Relaxed structures from a DFT study of gaseous ZrMeCl2; name: dichloro(methyl)zirconium

They can include metastable forms and fragments. An ion may have rearranged or come apart. Learned potentials proposed many of the starting structures.

The neutral form of ZrMeCl2 (1 C, 2 Cl, 3 H and 1 Zr atoms, doublet), relaxed in ωB97X-D3(BJ):
7
pbc="F F F"
Zr -0.078 0.04 1.13
C 0.055 -0.088 -1.059
H -0.503 0.712 -1.559
H 1.09 -0.066 -1.419
H -0.386 -1.045 -1.378
Cl -2.045 0.998 1.98
Cl 1.867 -0.55 2.305

The cation of ZrMeCl2 (1 C, 2 Cl, 3 H and 1 Zr atoms, charge +1, singlet), relaxed in ωB97X-D3(BJ):
7
pbc="F F F"
Zr -0.242 -0.14 1.226
C -0.386 0.078 -0.876
H -0.967 0.984 -1.102
H -0.894 -0.802 -1.296
H 0.593 0.171 -1.357
Cl 0.876 1.699 1.901
Cl 1.021 -1.988 1.504

The anion of ZrMeCl2 (1 C, 2 Cl, 3 H and 1 Zr atoms, charge -1, singlet), relaxed in ωB97X-D3(BJ):
7
pbc="F F F"
Zr 0.003 0.092 1.165
C 0.051 -0.1 -1.067
H -0.273 0.855 -1.508
H 1.033 -0.352 -1.483
H -0.661 -0.883 -1.369
Cl -2.206 0.74 1.902
Cl 2.052 -0.352 2.36
